Relaxed surfaces of Ba4Zr3TiO12 (P4/mmm)

Miller indices refer to the conventional cell with roughly a = 4.2 Å, c = 16.8 Å. A slab's termination, or an adsorbate's site, needn't be the most stable one. Unless it was free, the lattice is the bulk crystal's, which may come from another functional.

A (201) slab with H added as an adsorbate (32 Ba, 1 H, 96 O, 8 Ti and 24 Zr atoms, net moment 1 μB), relaxed in HSE06+D4 with the first 92 atoms held:
161
Lattice="8.3295 0 0 0 33.3937 0 0 0 24.0655" pbc="T T F"
O 0.101 19.927 6.691
O 4.07 19.944 6.686
O 2.395 2.99 6.921
O 5.965 2.989 6.925
Ba 4.223 5.126 6.865
Zr 6.255 19.918 6.932
O 6.257 21.817 6.945
Zr 2.086 19.55 6.956
Ba 0.011 1.01 7.316
Ba 4.185 1.057 7.298
O 2.091 17.662 7.271
O 6.252 17.708 7.257
O 0.02 15.623 7.478
O 4.156 15.624 7.479
Zr 6.25 15.69 7.536
O 2.021 32.301 7.486
O 6.304 32.3 7.485
Zr 2.086 15.533 7.565
O 2.101 13.526 7.818
O 6.26 13.552 7.819
Ba 4.166 30.271 7.842
Ba 8.328 30.308 7.829
O 4.178 11.444 7.983
O 0.027 11.459 7.977
O 2.103 28.187 8.017
O 6.226 28.192 8.015
Zr 2.093 11.438 8.078
Zr 6.26 11.509 8.067
O 2.134 9.336 8.279
O 6.325 9.369 8.304
Ba 4.165 26.14 8.409
Ba 8.328 26.124 8.418
O 4.363 7.39 8.479
O 6.282 5.539 8.593
O 2.22 5.583 8.579
O 0.096 7.445 8.677
Ti 1.897 7.512 8.747
Ti 6.179 7.539 8.743
Ba 4.284 22.304 8.66
Ba 8.229 22.297 8.732
O 2.085 24.206 8.665
O 6.244 24.271 8.711
Zr 2.077 3.444 8.794
Zr 6.303 3.449 8.805
O 2.089 20.123 8.837
O 6.24 19.97 8.938
O 0.025 3.262 8.986
O 4.18 3.483 9.096
O 2.082 1.319 9.245
O 6.247 1.319 9.245
Ba 0 18.018 9.245
Ba 4.165 18.018 9.245
O 2.082 15.918 9.509
O 6.247 15.918 9.509
O 0 32.615 9.509
Zr 2.082 32.615 9.509
O 4.165 32.615 9.509
Zr 6.247 32.615 9.509
Ba 0 13.818 9.773
Ba 4.165 13.818 9.773
O 2.082 30.517 9.772
O 6.247 30.517 9.772
O 2.082 11.736 10.034
O 6.247 11.736 10.034
O 0 28.433 10.034
Zr 2.082 28.429 10.035
O 4.165 28.433 10.034
Zr 6.247 28.429 10.035
Ba 0 9.621 10.3
Ba 4.165 9.621 10.3
O 2.082 26.309 10.301
O 6.247 26.309 10.301
O 2.082 7.699 10.542
O 6.247 7.699 10.542
O 0 24.396 10.542
Ti 2.082 24.396 10.542
O 4.165 24.396 10.542
Ti 6.247 24.396 10.542
Ba 0 5.777 10.783
Ba 4.165 5.777 10.783
O 2.082 22.483 10.782
O 6.247 22.483 10.782
O 2.082 3.663 11.049
O 6.247 3.663 11.049
O 0 20.359 11.049
Zr 2.082 20.363 11.049
O 4.165 20.359 11.049
Zr 6.247 20.363 11.049
Ba 0 1.581 11.311
Ba 4.165 1.581 11.311
O 2.082 18.275 11.311
O 6.247 18.275 11.311
O 0.001 16.245 11.581
O 4.163 16.234 11.59
O 2.071 32.819 11.635
O 6.253 32.817 11.635
Zr 2.081 16.166 11.673
Zr 6.246 16.173 11.659
O 2.064 14.119 11.865
O 6.261 14.128 11.862
Ba 8.329 30.845 11.966
Ba 4.155 30.855 11.966
O 0.001 12.062 12.13
O 4.157 12.113 12.106
Zr 2.092 11.983 12.192
Zr 6.233 11.992 12.177
O 2.094 28.662 12.155
O 6.221 28.654 12.161
Ba 4.147 26.713 12.25
O 2.096 9.939 12.369
O 6.2 9.983 12.357
Ba 8.323 26.653 12.375
O 0.074 7.931 12.529
O 4.046 7.988 12.559
O 2.089 24.679 12.601
Ti 6.22 7.938 12.729
O 6.289 24.649 12.697
Ti 2.156 7.92 12.755
Ba 4.163 22.475 12.758
O 2.008 5.931 12.885
O 6.331 5.864 12.901
Zr 2.109 3.863 12.966
Zr 6.218 3.866 12.967
O 6.226 20.643 13.033
O 2.099 20.651 13.017
Ba 0.044 22.536 12.958
O 4.157 3.824 13.115
Ba 4.176 18.438 13.239
Ba 8.316 18.434 13.235
O 2.055 1.762 13.263
O 6.272 1.75 13.274
O 0.017 3.941 13.374
O 2.072 16.546 13.633
O 6.257 16.55 13.629
Zr 2.077 33.16 13.561
Zr 6.248 33.164 13.561
O 8.325 33.05 13.671
O 4.158 33.082 13.656
Ba 4.167 14.209 13.81
Ba 8.322 14.233 13.788
O 2.088 30.989 13.846
O 6.22 30.989 13.85
O 8.312 28.927 14.135
Zr 2.074 28.997 14.089
Zr 6.235 29.017 14.087
Ba 8.318 10.123 14.17
O 2.083 12.39 14.152
O 6.236 12.392 14.151
O 4.155 28.872 14.174
Ba 4.212 9.953 14.284
Ti 2.319 25.06 14.384
Ti 5.954 25.075 14.428
O 1.992 26.847 14.388
O 6.275 26.822 14.414
O 1.962 8.285 14.491
O 6.399 8.31 14.521
Ba 8.293 6.387 14.581
O 4.165 24.679 14.566
O 1.21 23.982 15.118
O 7.017 23.964 15.371
H 8.013 24.014 15.482

A (201) slab with H added as an adsorbate (32 Ba, 1 H, 96 O, 8 Ti and 24 Zr atoms, net moment 1 μB), relaxed in HSE06+D4 with the first 92 atoms held:
161
Lattice="8.3295 0 0 0 33.3937 0 0 0 24.0655" pbc="T T F"
O 0.101 19.927 6.691
O 4.07 19.944 6.686
O 2.395 2.99 6.921
O 5.965 2.989 6.925
Ba 4.223 5.126 6.865
Zr 6.255 19.918 6.932
O 6.257 21.817 6.945
Zr 2.086 19.55 6.956
Ba 0.011 1.01 7.316
Ba 4.185 1.057 7.298
O 2.091 17.662 7.271
O 6.252 17.708 7.257
O 0.02 15.623 7.478
O 4.156 15.624 7.479
Zr 6.25 15.69 7.536
O 2.021 32.301 7.486
O 6.304 32.3 7.485
Zr 2.086 15.533 7.565
O 2.101 13.526 7.818
O 6.26 13.552 7.819
Ba 4.166 30.271 7.842
Ba 8.328 30.308 7.829
O 4.178 11.444 7.983
O 0.027 11.459 7.977
O 2.103 28.187 8.017
O 6.226 28.192 8.015
Zr 2.093 11.438 8.078
Zr 6.26 11.509 8.067
O 2.134 9.336 8.279
O 6.325 9.369 8.304
Ba 4.165 26.14 8.409
Ba 8.328 26.124 8.418
O 4.363 7.39 8.479
O 6.282 5.539 8.593
O 2.22 5.583 8.579
O 0.096 7.445 8.677
Ti 1.897 7.512 8.747
Ti 6.179 7.539 8.743
Ba 4.284 22.304 8.66
Ba 8.229 22.297 8.732
O 2.085 24.206 8.665
O 6.244 24.271 8.711
Zr 2.077 3.444 8.794
Zr 6.303 3.449 8.805
O 2.089 20.123 8.837
O 6.24 19.97 8.938
O 0.025 3.262 8.986
O 4.18 3.483 9.096
O 2.082 1.319 9.245
O 6.247 1.319 9.245
Ba 0 18.018 9.245
Ba 4.165 18.018 9.245
O 2.082 15.918 9.509
O 6.247 15.918 9.509
O 0 32.615 9.509
Zr 2.082 32.615 9.509
O 4.165 32.615 9.509
Zr 6.247 32.615 9.509
Ba 0 13.818 9.773
Ba 4.165 13.818 9.773
O 2.082 30.517 9.772
O 6.247 30.517 9.772
O 2.082 11.736 10.034
O 6.247 11.736 10.034
O 0 28.433 10.034
Zr 2.082 28.429 10.035
O 4.165 28.433 10.034
Zr 6.247 28.429 10.035
Ba 0 9.621 10.3
Ba 4.165 9.621 10.3
O 2.082 26.309 10.301
O 6.247 26.309 10.301
O 2.082 7.699 10.542
O 6.247 7.699 10.542
O 0 24.396 10.542
Ti 2.082 24.396 10.542
O 4.165 24.396 10.542
Ti 6.247 24.396 10.542
Ba 0 5.777 10.783
Ba 4.165 5.777 10.783
O 2.082 22.483 10.782
O 6.247 22.483 10.782
O 2.082 3.663 11.049
O 6.247 3.663 11.049
O 0 20.359 11.049
Zr 2.082 20.363 11.049
O 4.165 20.359 11.049
Zr 6.247 20.363 11.049
Ba 0 1.581 11.311
Ba 4.165 1.581 11.311
O 2.082 18.275 11.311
O 6.247 18.275 11.311
O 0.001 16.199 11.565
O 4.163 16.2 11.618
O 2.071 32.878 11.628
O 6.251 32.883 11.628
Zr 2.081 16.194 11.673
Zr 6.247 16.201 11.659
O 2.073 14.094 11.88
O 6.255 14.097 11.875
Ba 4.16 30.828 11.97
Ba 8.321 30.824 11.969
O 4.163 12.049 12.091
O 2.091 28.718 12.147
O 6.222 28.725 12.148
O -0.001 12.014 12.155
Zr 2.097 11.993 12.181
Zr 6.242 12.001 12.175
O 2.087 9.896 12.329
O 6.177 9.912 12.349
Ba 4.195 26.661 12.274
Ba 8.281 26.62 12.365
O 8.184 7.971 12.542
O 4.113 8.006 12.602
O 2.052 24.681 12.579
O 6.272 24.659 12.591
Ba 4.207 22.632 12.733
O 1.984 6.012 12.847
Ti 2.288 7.935 12.754
Ti 6.31 7.954 12.77
O 6.316 5.989 12.893
Ba 0.021 22.676 12.946
Zr 2.113 3.848 12.962
Zr 6.214 3.863 12.966
O 2.104 20.511 13.029
O 6.213 20.499 13.045
O 4.158 3.939 13.104
Ba 4.172 18.612 13.233
Ba 8.319 18.574 13.233
O 2.056 1.837 13.279
O 6.266 1.841 13.29
O 0.006 4.053 13.365
O 2.022 16.42 13.647
O 6.305 16.418 13.643
Zr 2.075 33.143 13.56
O 4.157 33.17 13.643
Zr 6.245 33.153 13.561
O 8.325 33.142 13.656
Ba 4.172 14.301 13.772
Ba 8.323 14.387 13.757
O 2.085 31.059 13.835
O 6.221 31.07 13.838
Zr 2.069 28.995 14.079
Zr 6.235 29.004 14.089
O 8.314 29.022 14.135
Ba 0.054 10.198 14.202
O 2.139 12.235 14.164
O 6.175 12.256 14.161
O 4.147 28.968 14.172
Ba 4.23 10.142 14.287
Ti 2.312 25.082 14.381
O 1.978 26.902 14.37
O 6.274 26.93 14.373
O 1.939 8.288 14.469
O 6.401 8.316 14.51
O 4.105 24.719 14.506
Ti 6.011 25.083 14.508
Ba 0.045 6.388 14.603
O 1.227 23.97 15.105
O 6.983 23.676 15.256
H 7.935 23.788 15.497

A (201) slab (32 Ba, 96 O, 8 Ti and 24 Zr atoms), relaxed in HSE06+D4 with the first 92 atoms held:
160
Lattice="8.3295 0 0 0 33.3937 0 0 0 24.0655" pbc="T T F"
O 0.101 19.927 6.691
O 4.07 19.944 6.686
O 2.395 2.99 6.921
O 5.965 2.989 6.925
Ba 4.223 5.126 6.865
Zr 6.255 19.918 6.932
O 6.257 21.817 6.945
Zr 2.086 19.55 6.956
Ba 0.011 1.01 7.316
Ba 4.185 1.057 7.298
O 2.091 17.662 7.271
O 6.252 17.708 7.257
O 0.02 15.623 7.478
O 4.156 15.624 7.479
Zr 6.25 15.69 7.536
O 2.021 32.301 7.486
O 6.304 32.3 7.485
Zr 2.086 15.533 7.565
O 2.101 13.526 7.818
O 6.26 13.552 7.819
Ba 4.166 30.271 7.842
Ba 8.328 30.308 7.829
O 4.178 11.444 7.983
O 0.027 11.459 7.977
O 2.103 28.187 8.017
O 6.226 28.192 8.015
Zr 2.093 11.438 8.078
Zr 6.26 11.509 8.067
O 2.134 9.336 8.279
O 6.325 9.369 8.304
Ba 4.165 26.14 8.409
Ba 8.328 26.124 8.418
O 4.363 7.39 8.479
O 6.282 5.539 8.593
O 2.22 5.583 8.579
O 0.096 7.445 8.677
Ti 1.897 7.512 8.747
Ti 6.179 7.539 8.743
Ba 4.284 22.304 8.66
Ba 8.229 22.297 8.732
O 2.085 24.206 8.665
O 6.244 24.271 8.711
Zr 2.077 3.444 8.794
Zr 6.303 3.449 8.805
O 2.089 20.123 8.837
O 6.24 19.97 8.938
O 0.025 3.262 8.986
O 4.18 3.483 9.096
O 2.082 1.319 9.245
O 6.247 1.319 9.245
Ba 0 18.018 9.245
Ba 4.165 18.018 9.245
O 2.082 15.918 9.509
O 6.247 15.918 9.509
O 0 32.615 9.509
Zr 2.082 32.615 9.509
O 4.165 32.615 9.509
Zr 6.247 32.615 9.509
Ba 0 13.818 9.773
Ba 4.165 13.818 9.773
O 2.082 30.517 9.772
O 6.247 30.517 9.772
O 2.082 11.736 10.034
O 6.247 11.736 10.034
O 0 28.433 10.034
Zr 2.082 28.429 10.035
O 4.165 28.433 10.034
Zr 6.247 28.429 10.035
Ba 0 9.621 10.3
Ba 4.165 9.621 10.3
O 2.082 26.309 10.301
O 6.247 26.309 10.301
O 2.082 7.699 10.542
O 6.247 7.699 10.542
O 0 24.396 10.542
Ti 2.082 24.396 10.542
O 4.165 24.396 10.542
Ti 6.247 24.396 10.542
Ba 0 5.777 10.783
Ba 4.165 5.777 10.783
O 2.082 22.483 10.782
O 6.247 22.483 10.782
O 2.082 3.663 11.049
O 6.247 3.663 11.049
O 0 20.359 11.049
Zr 2.082 20.363 11.049
O 4.165 20.359 11.049
Zr 6.247 20.363 11.049
Ba 0 1.581 11.311
Ba 4.165 1.581 11.311
O 2.082 18.275 11.311
O 6.247 18.275 11.311
O 0.001 16.192 11.551
O 4.163 16.199 11.63
O 2.074 32.873 11.629
O 6.255 32.875 11.63
Zr 2.082 16.193 11.671
Zr 6.247 16.199 11.657
O 2.074 14.093 11.882
O 6.252 14.096 11.876
Ba 4.166 30.823 11.982
Ba 8.328 30.822 11.978
O 4.163 12.044 12.082
Zr 2.097 11.992 12.181
Zr 6.242 11.999 12.174
O 8.329 12.014 12.164
Ba 4.169 26.691 12.247
O 2.105 28.695 12.153
O 6.225 28.7 12.153
O 2.083 9.894 12.328
O 6.182 9.911 12.35
Ba 8.326 26.648 12.36
O 8.185 7.967 12.54
O 4.114 8.008 12.602
O 2.057 24.726 12.578
O 6.281 24.726 12.591
O 1.988 6.01 12.846
Ti 2.288 7.935 12.753
Ti 6.311 7.95 12.769
Ba 4.15 22.555 12.768
O 6.316 5.987 12.89
Zr 2.114 3.846 12.962
Zr 6.215 3.859 12.966
O 2.142 20.511 13.034
O 4.16 3.934 13.105
O 6.188 20.494 13.052
Ba 4.175 18.605 13.236
Ba 8.319 18.555 13.228
Ba 8.327 22.68 13.184
O 2.058 1.832 13.275
O 6.272 1.833 13.284
O 0.007 4.051 13.365
O 1.993 16.426 13.644
O 6.332 16.423 13.639
Zr 2.081 33.137 13.561
Zr 6.248 33.144 13.562
O 4.164 33.168 13.644
O 0.001 33.131 13.661
Ba 4.174 14.278 13.775
Ba 8.324 14.4 13.758
O 2.109 31.053 13.837
O 6.22 31.054 13.841
O 0 29.049 14.105
Zr 2.077 28.978 14.093
Zr 6.252 28.982 14.094
Ba 0.054 10.194 14.201
O 2.157 12.232 14.163
O 6.157 12.257 14.16
O 4.164 28.925 14.167
Ba 4.23 10.143 14.289
O 4.164 24.77 14.448
Ti 2.338 25.075 14.376
Ti 5.994 25.077 14.384
O 1.939 26.909 14.416
O 6.387 26.913 14.418
O 1.939 8.286 14.468
O 6.405 8.312 14.51
Ba 0.046 6.388 14.603
O 1.459 23.816 15.063
O 6.879 23.827 15.079
